Relaxed structures: amorphous SiO2/HfO2 with an oxide layer of 75% Nd and 25% Ti

Each slab has the added oxide between SiO2 below and HfO2 above. Learned potentials melted, quenched and relaxed it. DFT then relaxed only its middle, for up to 12 steps.

A slab (Hf24Nd6O109Si24Ti2), relaxed in r2SCAN:
165
Lattice="10.5 0 0 0 10.5 0 0 0 29" pbc="T T F"
O 4.412 6.795 5.065
O 7.144 5.593 5.166
O 6.762 8.245 5.204
O 9.366 8.758 5.213
O 7.743 0.365 5.398
O 1.712 7.989 5.395
O 9.973 4.476 5.647
O 1.966 5.513 5.601
Si 6.051 6.814 5.58
Si 2.872 6.86 5.785
Si 7.913 9.271 5.793
O 7.751 3.126 5.943
Si 8.308 4.665 5.969
Si 0.274 8.526 6.032
O 5.55 1.588 6.074
Si 7.18 1.645 6.274
Si 0.908 4.649 6.506
O 0.64 10.018 6.524
O 3.124 0.401 6.625
O 1.903 3.441 7.029
Si 4.538 0.977 7.192
O 5.881 6.712 7.191
O 10.245 7.582 7.232
O 8.402 5.485 7.367
O 3.268 7.054 7.363
O 7.734 9.245 7.442
Si 1.796 0.036 7.495
O 4.245 4.676 7.567
O 7.498 1.3 7.851
O 0.429 5.288 7.939
Si 4.544 6.226 7.949
Si 3.195 3.532 8.041
Si 9.655 6.299 8.017
O 5.365 10.351 8.042
O 4.045 2.17 8.15
O 1.057 1.199 8.389
Si 6.973 10.341 8.4
O 2.264 9.379 8.54
O 4.583 6.559 9.523
O 9.278 6.635 9.531
O 9.548 10.447 9.54
O 2.854 3.886 9.56
Si 0.352 0.862 9.839
O 7.086 10.019 9.962
Si 2.663 9.546 10.105
O 3.871 0.042 10.453
Si 8.516 9.97 10.7
O 1.3 10.294 10.723
O 2.821 8.082 10.796
O 10.385 2.037 10.855
Si 3.717 3.948 10.94
Si 3.805 6.784 10.935
O 5.312 4.331 11.099
Si 9.092 6.905 11.112
O 8.845 8.513 11.251
O 3.07 5.411 11.448
O 3.576 2.456 11.531
O 7.816 6.132 11.717
Si 4.089 0.909 11.867
O 10.47 6.593 11.889
O 8.601 0.479 11.97
O 4.95 7.026 12.08
Ti 6.154 5.53 12.23
Si 9.572 1.842 12.321
O 5.503 0.717 12.561
O 3.011 0.246 12.908
O 8.698 2.95 13.035
Nd 0.933 9.694 13.172
Si 0.67 6.259 13.338
O 0.108 1.313 13.448
O 1.279 4.771 13.372
O 1.841 7.382 13.585
O 5.796 5.278 13.919
O 9.296 8.96 13.989
Nd 7.125 10.262 14.182
O 3.636 2.559 14.265
O 9.988 6.432 14.471
Nd 4.026 7.168 14.537
Ti 2.403 3.844 14.551
O 5.043 9.205 14.661
Hf 4.012 0.536 14.799
Si 9.462 7.841 15.141
O 5.879 1.328 15.174
O 2.039 9.946 15.189
Nd 9.522 2.731 15.328
Nd 5.621 3.466 15.642
O 3.503 4.926 15.552
O 1.215 3.414 15.775
O 8.463 0.727 16.015
O 8.125 7.776 16.033
O 7.797 4.035 16.144
O 0.156 8.335 16.142
Si 1.626 8.935 16.372
O 2.794 7.804 16.466
O 3.587 1.14 16.612
Nd 2.426 4.247 17.719
Hf 8.01 0.868 17.936
O 6.659 2.434 17.949
O 9.277 2.61 17.876
O 1.515 9.579 17.903
O 9.227 5.892 17.983
O 6.694 6.016 17.981
Hf 8.005 7.574 18.059
O 7.067 9.493 18.081
O 1.416 2.188 18.15
Hf 8.027 4.26 18.174
O 1.397 6.242 18.161
O 4.041 9.408 18.261
Hf 2.999 0.87 18.446
O 4.018 5.857 18.448
Hf 2.987 7.605 18.594
O 3.984 2.842 18.657
O 9.566 0.512 19.251
O 9.584 7.971 19.326
Hf 0.112 2.474 19.561
Hf 0.082 5.948 19.572
Hf 5.552 9.489 19.595
Hf 5.579 2.356 19.678
Hf 5.567 6.11 19.661
Hf 0.332 9.515 19.656
O 9.403 4.197 19.793
O 4.407 0.695 19.927
O 6.907 0.761 20.036
O 1.419 4.23 20.004
O 6.577 4.239 19.989
O 6.915 7.682 20.001
O 1.569 0.658 20.133
O 1.605 7.835 20.118
O 4.416 7.761 20.056
O 0.405 2.483 21.729
O 0.404 5.982 21.729
O 0.404 9.483 21.729
O 5.652 2.485 21.753
O 5.651 5.984 21.752
O 5.651 9.483 21.753
O 2.933 2.477 21.938
O 8.178 2.486 21.937
O 2.932 5.979 21.936
O 8.178 5.983 21.937
O 2.933 9.479 21.939
O 8.176 9.484 21.939
Hf 1.819 0.728 22.217
Hf 7.063 0.735 22.234
Hf 1.819 4.228 22.214
Hf 7.063 4.234 22.235
Hf 1.818 7.729 22.214
Hf 7.063 7.733 22.235
Hf 4.399 2.477 23.336
Hf 9.656 2.483 23.317
Hf 4.398 5.978 23.334
Hf 9.656 5.982 23.317
Hf 4.399 9.478 23.336
Hf 9.655 9.482 23.317
O 0.446 0.733 23.685
O 5.694 0.732 23.709
O 0.449 4.23 23.685
O 5.694 4.231 23.71
O 0.448 7.733 23.684
O 5.694 7.729 23.709
O 3.25 0.728 23.757
O 8.508 0.736 23.752
O 3.251 4.228 23.752
O 8.509 4.235 23.753
O 3.251 7.727 23.752
O 8.509 7.732 23.751

A slab (Hf24Nd6O109Si24Ti2), relaxed in r2SCAN:
165
Lattice="10.5 0 0 0 10.5 0 0 0 29" pbc="T T F"
O 4.008 6.889 5.099
O 0.987 2.714 5.237
O 1.86 5.415 5.226
O 1.375 8.033 5.283
O 0.278 0.039 5.43
O 5.607 4.732 5.47
O 6.736 7.254 5.484
O 9.162 8.438 5.637
Si 2.464 6.873 5.696
O 5.872 1.86 5.82
Si 5.41 6.345 5.794
Si 0.933 4.253 5.859
Si 0.179 8.973 5.936
O 9.908 4.815 5.964
Si 1.073 1.298 6.089
O 6.916 9.828 6.083
O 2.594 0.757 6.31
Si 6.163 3.413 6.287
O 7.766 3.491 6.306
Si 7.649 8.38 6.275
Si 6.219 0.589 6.817
Si 8.824 4.387 7.105
O 2.664 7.051 7.316
O 1.383 4.031 7.388
O 5.21 6.527 7.392
O 4.829 0.07 7.513
O 0.377 8.959 7.535
O 0.527 1.597 7.619
Si 3.307 0.58 7.765
O 5.564 3.476 7.788
O 8.032 5.595 7.785
O 7.292 1.156 7.929
O 7.77 8.082 7.885
Si 3.836 6.4 8.243
O 9.531 3.603 8.345
O 3.392 2.081 8.388
Si 0.557 3.048 8.367
O 3.46 4.846 8.366
Si 4.21 3.451 8.651
O 2.446 10.055 8.727
Si 8.34 6.85 8.757
O 9.926 6.572 9.031
Si 1.006 9.411 8.972
Si 7.188 1.244 9.613
O 3.978 7.061 9.672
O 0.18 0.035 9.755
O 1.161 3.069 9.835
O 1.236 8.13 9.935
O 7.407 2.733 10.14
O 1.703 5.507 10.12
O 8.202 0.133 10.189
Si 0.583 6.691 10.239
O 7.571 6.774 10.166
O 3.886 3.589 10.321
O 5.772 0.837 10.44
Si 2.247 4.045 10.668
Nd 9.066 4.271 10.874
Si 9.623 0.242 10.967
O 4.273 9.249 10.953
Si 4.087 7.664 11.161
O 10.235 6.413 11.549
O 9.727 1.778 11.583
O 6.908 4.834 11.689
Si 6.922 6.438 11.654
Si 5.245 10.329 11.661
O 5.427 7.022 11.825
O 9.877 9.702 12.107
Nd 5.783 2.888 12.245
O 1.978 3.76 12.169
O 2.881 7.303 12.165
O 4.353 0.856 12.634
O 6.251 9.703 12.717
O 7.77 7.002 12.875
O 9.49 3.9 12.967
Si 9.266 2.324 13.118
O 7.693 1.946 13.366
Nd 9.907 7.938 13.38
O 4.274 3.48 13.79
Si 2.864 7.417 13.838
Nd 2.043 2.4 13.952
O 4.013 8.606 14.101
O 10.181 1.671 14.279
O 1.419 7.801 14.359
Ti 4.37 10.395 14.388
O 3.438 6.075 14.482
Nd 6.462 8.058 14.473
O 8.476 9.033 14.82
O 2.935 0.553 15.005
Nd 8.154 0.64 15.357
Hf 4.375 4.585 15.426
O 5.79 10.222 15.607
O 5.851 6.16 15.74
O 5.911 3.268 15.856
O 2.474 3.453 15.915
O 9.6 0.757 17.268
Ti 1.368 3.478 17.414
O 7.106 8.347 17.382
O 7.086 1.177 17.46
O 10.328 4.705 17.531
O 2.257 5.279 17.458
O 4.61 8.312 17.539
O 4.51 1.224 17.645
O 1.593 1.496 17.638
O 4.827 4.772 17.623
O 9.944 8.278 17.593
O 1.907 8.391 17.561
Hf 5.828 2.821 17.722
Hf 5.884 6.681 17.664
Hf 5.872 10.011 17.829
Hf 0.693 10.089 17.905
Hf 0.863 6.687 17.982
O 7.546 3.262 18.727
O 7.593 6.247 18.705
Hf 8.515 8.222 18.95
Hf 8.607 1.254 18.955
Hf 3.159 1.427 19.09
O 2.209 3.334 19.073
Hf 8.941 4.652 19.075
Hf 3.453 4.976 19.127
Hf 3.312 8.413 19.101
O 7.452 9.994 19.235
O 2.174 10.146 19.33
O 9.927 2.907 19.541
O 4.667 3.054 19.542
O 9.991 6.53 19.523
O 4.774 6.61 19.504
O 2.186 6.673 19.491
O 4.714 10.002 19.544
O 9.993 10.1 19.524
O 3.555 1.294 21.195
O 8.806 1.297 21.184
O 3.555 4.793 21.196
O 8.809 4.799 21.181
O 3.551 8.301 21.196
O 8.805 8.308 21.181
O 0.837 1.298 21.387
O 6.083 1.296 21.389
O 0.838 4.796 21.383
O 6.083 4.799 21.382
O 0.835 8.3 21.389
O 6.081 8.299 21.383
Hf 4.97 3.046 21.676
Hf 10.223 3.046 21.666
Hf 4.969 6.547 21.676
Hf 10.225 6.548 21.665
Hf 4.967 10.047 21.679
Hf 10.221 10.05 21.669
Hf 2.307 1.295 22.781
Hf 7.561 1.296 22.772
Hf 2.306 4.793 22.779
Hf 7.56 4.799 22.766
Hf 2.305 8.297 22.782
Hf 7.558 8.299 22.768
O 8.854 3.049 23.137
O 8.856 6.551 23.134
O 8.854 10.05 23.144
O 1.159 3.047 23.203
O 3.603 3.043 23.152
O 6.414 3.051 23.197
O 1.162 6.545 23.197
O 3.604 6.546 23.152
O 6.415 6.549 23.196
O 1.159 10.048 23.203
O 3.603 10.046 23.157
O 6.413 10.045 23.201

A slab (Hf24Nd6O109Si24Ti2), relaxed in r2SCAN:
165
Lattice="10.5 0 0 0 10.5 0 0 0 29" pbc="T T F"
O 7.545 0.778 5.079
O 10.329 0.141 5.195
O 1.851 8.677 5.307
O 4.796 1.503 5.423
O 2.401 5.958 5.524
O 2.276 0.732 5.573
O 6.737 3.185 5.591
Si 8.825 0.057 5.807
Si 6.364 1.635 5.836
O 4.416 7.71 5.808
O 8.548 8.969 5.802
Si 1.202 10.078 5.9
O 6.147 5.694 6.003
Si 2.773 7.508 5.96
O 2.776 3.269 6.083
Si 3.366 1.736 6.189
O 0.393 4.509 6.539
Si 2.027 4.667 6.492
Si 6.69 4.343 6.703
O 9.346 6.672 6.743
Si 5.548 6.995 6.764
Si 8.456 7.984 7.068
O 8.212 4.478 7.246
O 8.913 0.657 7.339
O 6.854 7.806 7.276
O 6.475 1.238 7.418
Si 9.656 5.201 7.354
O 0.888 9.844 7.49
O 2.497 7.604 7.56
O 3.584 1.217 7.705
O 5.593 3.934 7.845
O 2.55 5.073 7.98
O 4.798 6.534 8.124
Si 7.773 1.135 8.401
O 9.142 8.653 8.372
Si 3.217 6.475 8.47
Si 0.05 9.358 8.793
O 10.115 5.268 8.902
O 7.455 2.685 9.062
Si 4.022 1.234 9.247
Si 5.95 3.489 9.366
O 7.644 0.189 9.683
O 4.59 2.661 9.694
O 10.291 0.13 9.755
O 10.476 2.656 9.781
O 5.131 0.217 9.898
O 0.761 8.327 9.928
O 2.67 0.823 10.009
O 3.373 6.51 10.055
Si 10.173 4.221 10.169
O 5.774 4.824 10.334
Si 6.471 0.541 10.778
Si 10.398 1.359 10.751
O 1.012 4.696 10.88
Si 4.592 5.829 11.002
O 8.817 4.086 11.121
O 6.634 2.144 11.263
Si 1.192 8.228 11.525
Si 2.562 0.418 11.571
O 2.473 9.271 11.693
O 9.118 1.55 11.761
O 3.584 4.792 11.807
O 1.095 1.149 11.866
Si 8.054 2.831 11.886
O 5.173 7 11.891
Si 1.995 5.166 12.06
O 1.705 6.803 12.143
O 6.564 10.171 12.103
O 3.665 0.838 12.615
O 0.073 8.791 12.565
Nd 4.767 8.933 13.077
O 7.648 2.956 13.408
O 1.571 4.374 13.367
Nd 7.88 0.34 14.004
Nd 5.175 3.375 14.001
Si 10.4 8.994 14.225
Nd 1.38 2.053 14.28
O 10.291 0.127 14.524
O 4.095 5.305 14.578
O 8.92 8.478 14.618
O 6.36 9.312 14.635
O 1.157 8.288 14.977
O 3.401 2.563 15.13
O 3.772 9.663 15.186
O 6.154 1.338 15.271
Nd 1.48 5.708 15.337
O 0.365 3.54 15.532
O 9.582 5.949 15.538
O 6.429 6.874 15.819
Ti 8.21 7.187 16.039
O 5.963 3.967 16.112
Hf 5.517 10.067 16.245
Hf 4.829 5.747 16.333
O 3.108 7.03 16.354
Hf 2.525 8.842 16.518
O 1.688 1.272 16.564
O 8.489 2.531 16.763
Hf 9.586 4.303 16.85
Ti 3.087 2.397 16.962
Hf 6.566 2.321 17.09
O 4.514 1.175 17.234
O 3.564 4.226 17.245
O 8.303 8.426 17.333
O 7.125 0.201 17.509
Nd 10.099 0.857 17.501
O 8.077 5.572 17.538
O 0.71 5.3 17.63
O 0.903 9.323 17.648
O 4.336 9.15 17.802
O 0.03 2.86 18.351
O 4.637 6.241 18.405
O 5.728 2.662 18.898
O 3.093 2.515 18.998
Hf 7.776 9.34 19.146
Hf 4.44 4.297 19.236
Hf 4.356 0.927 19.326
Hf 0.901 4.279 19.348
Hf 7.91 6.161 19.398
O 2.405 7.702 19.4
O 6.562 7.761 19.439
Hf 4.369 7.938 19.438
Hf 0.621 8.583 19.484
O 9.338 7.704 19.561
O 9.645 10.285 19.622
O 2.689 5.013 19.941
O 6.254 5.098 19.936
O 9.647 5.088 19.898
O 2.817 10.36 19.89
O 6.053 10.364 19.881
O 0.913 3.772 21.508
O 4.414 3.771 21.505
O 7.916 3.773 21.503
O 0.906 9.023 21.5
O 4.415 9.022 21.5
O 7.925 9.024 21.5
O 4.414 1.047 21.696
O 7.916 1.05 21.691
O 0.913 1.05 21.695
O 0.911 6.298 21.696
O 4.412 6.296 21.697
O 7.913 6.299 21.692
Hf 2.66 5.182 21.99
Hf 6.164 5.183 21.987
Hf 9.661 5.181 21.988
Hf 2.661 10.436 21.983
Hf 6.167 10.434 21.982
Hf 9.664 10.431 21.985
Hf 0.913 2.516 23.09
Hf 4.414 2.519 23.087
Hf 7.916 2.517 23.085
Hf 0.91 7.77 23.084
Hf 4.413 7.769 23.084
Hf 7.915 7.769 23.083
O 2.663 1.37 23.511
O 6.165 1.37 23.51
O 9.664 1.366 23.513
O 2.663 3.812 23.463
O 6.165 3.811 23.458
O 9.659 3.809 23.461
O 2.662 6.623 23.512
O 6.164 6.621 23.51
O 9.661 6.617 23.512
O 2.659 9.062 23.451
O 6.166 9.062 23.452
O 9.664 9.061 23.463

A slab (Hf24Nd6O109Si24Ti2), relaxed in r2SCAN:
165
Lattice="10.5 0 0 0 10.5 0 0 0 29" pbc="T T F"
O 3.939 5.173 5.182
O 6.318 6.711 5.159
O 8.316 8.392 5.338
O 1.421 1.264 5.413
O 9.181 1.003 5.479
O 1.202 4.577 5.477
O 3.978 0.631 5.614
O 5.67 9.144 5.646
O 0.269 9.429 5.614
O 8.992 4.563 5.676
O 10.44 6.802 5.685
O 6.534 1.057 5.838
Si 5.37 5.598 5.851
Si 6.825 8.054 5.92
Si 0.126 0.5 5.996
O 6.305 4.277 6.007
Si 9.786 8.22 6.044
Si 2.709 4.539 6.07
Si 10.389 5.257 6.158
Si 5.329 0.082 6.288
Si 2.78 1.459 6.282
O 3.137 3.019 6.367
Si 7.97 1.132 6.561
Si 7.769 4.099 6.665
O 8.038 2.604 7.196
O 4.993 6.322 7.251
O 2.613 5.385 7.454
O 7.034 8.044 7.549
O 0.086 0.824 7.609
O 9.595 8.329 7.659
O 8.042 10.459 7.672
O 2.591 0.856 7.783
O 10.423 5.112 7.793
O 5.168 0.045 7.911
O 7.86 4.992 8.015
Si 8.206 8.943 8.238
Si 3.793 6.082 8.294
O 3.192 7.572 8.607
Si 1.27 0.757 8.71
Si 9.235 4.966 8.884
Si 5.699 10.044 9.375
O 9.271 3.516 9.549
O 1.737 9.836 9.47
O 7.246 9.21 9.603
O 1.024 2.031 9.659
O 4.164 5.27 9.654
Si 2.902 8.658 9.803
O 9.266 6.181 9.977
O 4.439 9.302 10.03
O 6.152 0.762 10.348
Si 10.099 2.427 10.376
O 9.339 1.083 10.67
O 5.126 3.141 10.811
Si 4.163 4.42 11.034
O 2.526 7.834 11.099
Si 9.296 6.981 11.425
Si 5.654 1.792 11.531
O 2.674 3.902 11.475
O 10.03 8.432 11.514
O 0.043 3.32 11.687
Nd 8.211 10.061 11.73
O 7.771 7.432 11.821
O 4.423 1.051 12.262
Si 1.519 3.128 12.312
O 1.819 1.54 12.417
O 4.664 5.203 12.357
O 6.928 1.933 12.477
O 10.041 6.043 12.55
Nd 1.457 7.925 13.019
Si 3.092 0.747 13.128
O 7.726 4.578 13.22
Nd 6.424 6.421 13.209
O 2.728 9.741 13.36
Ti 9.408 4.537 13.649
O 1.399 3.765 13.799
O 7.71 10.446 13.906
O 9.42 2.713 14.2
Nd 3.587 4.395 14.393
O 2.499 6.343 14.423
O 3.212 1.623 14.506
Hf 7.567 1.9 14.501
O 5.687 2.583 14.975
O 10.408 10.382 15.053
O 6.586 7.426 15.182
O 9.222 5.473 15.254
Nd 0.933 1.974 15.432
O 1.021 8.106 15.543
Nd 8.258 9.203 15.732
Ti 4.425 1.862 16.079
Si 0.744 9.57 16.186
O 7.92 0.933 16.317
O 4.241 5.576 16.287
O 2.942 3.144 16.429
Hf 2.519 6.969 16.365
O 4.01 8.241 16.443
O 8.214 3.404 16.498
O 2.009 10.486 16.584
Si 8.615 4.968 16.692
O 4.726 0.315 16.872
Hf 5.671 7.168 16.995
O 7.304 5.717 17.323
O 10.149 9.306 17.412
O 7.012 8.662 17.492
O 0.02 1.958 17.625
O 5.08 2.767 17.634
O 9.794 5.16 17.77
Hf 8.528 1.967 17.918
O 2.085 5.634 17.861
Hf 3.71 4.28 18.08
Hf 3.528 9.711 18.066
O 2.049 8.256 18.157
O 5.072 5.802 18.616
O 4.87 8.33 18.821
O 7.328 0.607 18.983
O 7.407 3.305 19.118
O 2.135 3.518 19.205
Hf 0.6 5.214 19.217
Hf 0.556 9.014 19.248
O 2.084 0.13 19.274
Hf 0.995 1.854 19.408
Hf 5.798 1.954 19.352
Hf 6.762 5.324 19.424
Hf 6.592 9.102 19.374
O 7.272 7.198 19.748
O 4.82 0.186 19.757
O 10.041 0.255 19.833
O 10.405 7.131 19.78
O 10.121 3.526 19.867
O 4.787 3.672 19.904
O 0.76 1.901 21.458
O 6.011 1.902 21.46
O 0.761 5.411 21.456
O 6.011 5.407 21.46
O 0.763 8.908 21.457
O 6.012 8.908 21.46
O 3.484 1.911 21.654
O 8.733 1.912 21.654
O 3.484 5.411 21.654
O 8.732 5.411 21.652
O 3.484 8.91 21.653
O 8.735 8.909 21.653
Hf 4.599 0.16 21.943
Hf 9.849 0.161 21.941
Hf 4.598 3.661 21.946
Hf 9.847 3.662 21.943
Hf 4.599 7.162 21.943
Hf 9.849 7.161 21.941
Hf 2.013 1.908 23.042
Hf 7.264 1.908 23.044
Hf 2.012 5.41 23.042
Hf 7.264 5.41 23.044
Hf 2.013 8.909 23.042
Hf 7.265 8.909 23.043
O 0.72 0.16 23.414
O 5.971 0.161 23.416
O 0.721 3.662 23.412
O 5.97 3.66 23.418
O 0.72 7.162 23.414
O 5.97 7.164 23.416
O 3.161 0.16 23.467
O 8.412 0.159 23.466
O 3.161 3.66 23.47
O 8.412 3.661 23.47
O 3.161 7.16 23.468
O 8.412 7.158 23.468

A slab (Hf24Nd6O109Si24Ti2), relaxed in r2SCAN:
165
Lattice="10.5 0 0 0 10.5 0 0 0 29" pbc="T T F"
O 1.486 5.811 5.004
O 1.448 0.438 5.298
O 2.027 2.975 5.26
O 0.643 8.482 5.361
O 9.312 0.175 5.679
O 3.98 1.221 5.676
Si 1.259 4.335 5.718
O 6.756 0.891 5.841
O 10.128 4.132 5.757
Si 1.515 7.2 5.913
O 5.111 9.277 5.922
Si 0.287 9.986 5.92
Si 2.407 1.551 5.994
O 3.102 7.544 6.127
Si 5.26 0.381 6.246
Si 8.188 0.898 6.653
Si 4.492 8.036 6.805
O 7.865 5.227 6.934
O 8.543 2.497 6.98
Si 9.067 4.085 7.013
O 5.612 6.841 7.001
O 1.867 4.511 7.221
O 0.76 6.857 7.32
O 0.387 9.993 7.543
O 2.063 1.444 7.624
O 5.217 0.581 7.847
Si 6.961 6.324 7.799
O 8.077 10.421 7.998
Si 0.943 5.465 8.141
O 7.754 7.709 8.232
O 10.018 4.666 8.264
O 4.125 8.691 8.262
Si 0.948 0.635 8.544
O 10.25 1.676 8.944
Si 7.748 9.166 8.97
Si 4.861 9.972 8.955
O 6.772 5.53 9.233
O 1.527 5.832 9.55
O 6.266 9.427 9.559
O 8.29 3.385 9.763
O 1.453 10.478 9.918
O 3.978 0.007 10.158
Si 9.46 2.349 10.171
O 8.798 9.272 10.225
Si 7.495 4.665 10.42
Si 2.644 0.369 10.988
O 8.66 1.295 11.137
O 2.614 2.017 11.067
Si 1.85 6 11.088
O 0.112 3.01 11.16
O 8.643 5.473 11.241
O 2.973 7.142 11.229
O 6.367 4.115 11.444
O 2.308 4.555 11.612
Si 8.688 10.188 11.576
Si 1.661 3.091 11.783
O 0.563 6.486 11.954
O 4.986 8.65 12.141
O 7.323 9.781 12.324
Si 4.048 7.386 12.432
O 5.135 0.864 12.526
Si 9.578 5.877 12.53
O 5.076 6.144 12.475
O 2.397 10.27 12.461
O 9.888 10.252 12.642
Si 5.651 4.626 12.831
Si 5.753 9.945 12.786
O 9.049 7.271 13.111
O 1.526 2.742 13.348
Nd 9.613 2.16 13.507
O 4.484 3.711 13.473
O 9.91 4.612 13.494
Nd 0.801 8.623 13.47
O 3.113 7.542 13.759
O 6.726 4.93 14.018
Nd 3.602 1.508 14.059
Nd 7.054 7.362 14.317
O 5.804 9.586 14.39
O 8.114 1.574 15
O 0.233 7.306 15.226
O 5.397 1.774 15.447
Nd 1.239 4.359 15.437
O 0.268 2.123 15.542
O 5.21 6.683 15.5
Ti 3.661 7.509 15.649
Hf 6.806 0.408 15.716
O 8.062 9.109 15.654
O 0.101 9.906 15.748
Nd 5.195 4.105 15.761
O 3.013 2.967 15.987
O 3.151 9.271 15.984
O 2.755 5.989 16.147
O 8.188 6.64 16.209
Ti 9.577 8.237 16.233
Si 0.239 0.835 16.497
O 1.581 0.774 17.466
O 6.878 0.982 17.669
O 9.613 1.048 17.688
O 6.894 4.122 17.667
O 9.446 4.176 17.823
O 1.608 4.323 17.826
O 4.208 7.726 17.837
O 4.201 4.322 17.933
O 4.089 0.781 18.003
Hf 8.25 5.846 18.027
O 9.452 7.654 17.983
O 1.688 7.768 17.968
Hf 2.922 9.502 18.019
Hf 2.914 2.545 18.067
Hf 8.099 2.508 18.241
Hf 2.796 6.035 18.288
O 6.614 6.178 19.174
O 6.562 9.428 19.291
Hf 5.589 0.684 19.372
Hf 0.274 4.249 19.431
Hf 5.532 4.264 19.426
Hf 0.206 0.701 19.479
O 1.402 2.443 19.489
Hf 0.281 7.869 19.477
Hf 5.457 7.851 19.471
O 1.471 9.656 19.503
O 6.685 2.51 19.683
O 1.372 5.993 19.726
O 4.142 2.622 19.826
O 9.35 2.501 19.88
O 9.353 5.92 19.851
O 4.141 5.993 19.905
O 4.089 9.474 19.862
O 9.514 9.563 19.948
O 0.041 0.775 21.537
O 5.294 0.765 21.549
O 0.043 4.272 21.54
O 5.298 4.268 21.546
O 0.045 7.769 21.541
O 5.298 7.76 21.552
O 2.767 0.761 21.733
O 8.013 0.775 21.74
O 2.767 4.26 21.734
O 8.015 4.277 21.745
O 2.771 7.759 21.739
O 8.016 7.772 21.744
Hf 3.883 2.512 22.026
Hf 9.129 2.525 22.025
Hf 3.885 6.008 22.029
Hf 9.131 6.024 22.029
Hf 3.884 9.511 22.031
Hf 9.128 9.524 22.023
Hf 1.294 0.763 23.12
Hf 6.545 0.77 23.134
Hf 1.295 4.261 23.124
Hf 6.544 4.271 23.136
Hf 1.296 7.761 23.125
Hf 6.547 7.768 23.138
O 0.001 2.52 23.497
O 2.443 2.509 23.547
O 5.251 2.52 23.503
O -0.001 6.019 23.502
O 2.44 6.008 23.548
O 5.248 6.012 23.511
O 2.439 9.511 23.548
O 5.248 9.518 23.51
O 10.498 9.524 23.495
O 7.694 2.522 23.556
O 7.693 6.024 23.562
O 7.691 9.522 23.553
